Relaxed crystal structures

NaBe2(BO3)F2 (P21), relaxed in r2SCAN:
{"group": "P2_1", "cell": {"a": 6.078, "b": 4.385, "c": 7.487, "beta": 113.81}, "sites": [["Na", "2a", 0.2422, 0.97, 0.2374], ["Be", "2a", 0.1491, 0.4337, 0.5277], ["Be", "2a", 0.3467, 0.4072, 0.9301], ["B", "2a", 0.2917, -0.0751, 0.7314], ["O", "2a", 0.1262, 0.0743, 0.573], ["O", "2a", 0.29, 0.6124, 0.734], ["O", "2a", 0.4515, 0.0831, 0.8871], ["F", "2a", 0.1274, 0.3341, -0.0322], ["F", "2a", 0.2841, 0.4698, 0.3962]]}

KNa5Te2F2 (P4/mmm), relaxed in r2SCAN:
{"group": "P4/mmm", "cell": {"a": 4.78, "c": 9.627}, "sites": [["Te", "1a", 0, 0, 0], ["Te", "1b", 0, 0, 0.5], ["K", "1c", 0.5, 0.5, 0], ["Na", "1d", 0.5, 0.5, 0.5], ["F", "2h", 0.5, 0.5, 0.2682], ["Na", "4i", 0, 0.5, 0.2598]]}

Na6BiTeF (I4mm), relaxed in r2SCAN:
{"group": "I4mm", "cell": {"a": 4.897, "c": 18.056}, "sites": [["F", "2a", 0, 0, 0], ["Na", "4b", 0, 0.5, 0.0105], ["Na", "2a", 0, 0, 0.1242], ["Na", "2a", 0, 0, 0.8795], ["Bi", "2a", 0, 0, 0.6407], ["Te", "2a", 0, 0, 0.3706], ["Na", "4b", 0, 0.5, 0.2499]]}

Na6BiTeF (Cmcm), relaxed in r2SCAN:
{"group": "Cmcm", "cell": {"a": 6.862, "b": 18.273, "c": 6.878}, "sites": [["F", "4c", 0, 0.2501, 0.25], ["Na", "8d", 0.25, 0.25, 0], ["Na", "4c", 0, 0.3707, 0.25], ["Na", "4c", 0, 0.1289, 0.25], ["Bi", "4c", 0, 0.8823, 0.25], ["Te", "4c", 0, 0.6115, 0.25], ["Na", "8e", 0.2436, 0, 0]]}

Na6BiTeF (F-43m), relaxed in r2SCAN:
{"group": "F-43m", "cell": {"a": 9.603}, "sites": [["F", "4a", 0, 0, 0], ["Bi", "4c", 0.25, 0.25, 0.25], ["Te", "4d", 0.75, 0.75, 0.75], ["Na", "24f", 0.2368, 0, 0]]}

Na8Te3F2 (I-4m2), relaxed in r2SCAN:
{"group": "I-4m2", "cell": {"a": 4.653, "c": 27.387}, "sites": [["Na", "2a", 0, 0, 0], ["Te", "2b", 0, 0, 0.5], ["Na", "2c", 0, 0.5, 0.25], ["F", "4e", 0, 0, 0.085], ["Na", "4e", 0, 0, 0.1689], ["Te", "4e", 0, 0, 0.672], ["Na", "4f", 0, 0.5, 0.0851], ["Na", "4f", 0, 0.5, 0.9141]]}

Na11Te4F3 (I-4m2), relaxed in r2SCAN:
{"group": "I-4m2", "cell": {"a": 4.658, "c": 36.688}, "sites": [["F", "2a", 0, 0, 0], ["Na", "4f", 0, 0.5, 0], ["Na", "4e", 0, 0, 0.0636], ["Te", "4e", 0, 0, 0.5637], ["F", "4e", 0, 0, 0.127], ["Na", "4f", 0, 0.5, 0.1271], ["Na", "4f", 0, 0.5, 0.8723], ["Na", "4e", 0, 0, 0.1897], ["Te", "4e", 0, 0, 0.692], ["Na", "2c", 0, 0.5, 0.25]]}

Na11Te4F3 (I4mm), relaxed in r2SCAN:
{"group": "I4mm", "cell": {"a": 4.747, "c": 35.939}, "sites": [["F", "2a", 0, 0, 0], ["F", "2a", 0, 0, 0.1288], ["F", "2a", 0, 0, 0.8735], ["Na", "4b", 0, 0.5, -0.0034], ["Na", "4b", 0, 0.5, 0.1262], ["Na", "4b", 0, 0.5, 0.8671], ["Na", "4b", 0, 0.5, 0.2596], ["Na", "2a", 0, 0, 0.0624], ["Na", "2a", 0, 0, 0.1909], ["Na", "2a", 0, 0, 0.934], ["Te", "2a", 0, 0, 0.5657], ["Te", "2a", 0, 0, 0.6965], ["Te", "2a", 0, 0, 0.4358], ["Te", "2a", 0, 0, 0.3067]]}

Na11Te4F3 (Imm2), relaxed in r2SCAN:
{"group": "Imm2", "cell": {"a": 40.897, "b": 4.619, "c": 4.66}, "sites": [["F", "2a", 0, 0, 0.04], ["Na", "2b", 0, 0.5, 0.1861], ["Na", "4c", 0.0509, 0, 0.9122], ["Te", "4c", 0.5706, 0, -0.0604], ["F", "4c", 0.1314, 0, -0.0645], ["Na", "4c", 0.119, 0, 0.4345], ["Na", "4c", 0.6185, 0, 0.4379], ["Na", "4c", 0.1836, 0, -0.0666], ["Te", "4c", 0.6996, 0, -0.0667], ["Na", "4c", 0.2501, 0, 0.4332]]}

Na3TeF (P63/mmc), relaxed in r2SCAN:
{"group": "P6_3/mmc", "cell": {"a": 6.611, "c": 10.839}, "sites": [["Te", "2a", 0, 0, 0], ["Te", "2c", "1/3", "2/3", 0.25], ["F", "4f", "1/3", "2/3", 0.6172], ["Na", "6g", 0.5, 0, 0], ["Na", "6h", 0.8267, 0.6534, 0.25]]}

Na3TeF (P63/mmc), relaxed in r2SCAN:
{"group": "P6_3/mmc", "cell": {"a": 6.608, "c": 5.5}, "sites": [["F", "2a", 0, 0, 0], ["Te", "2d", "1/3", "2/3", 0.75], ["Na", "6h", 0.16, 0.32, 0.25]]}
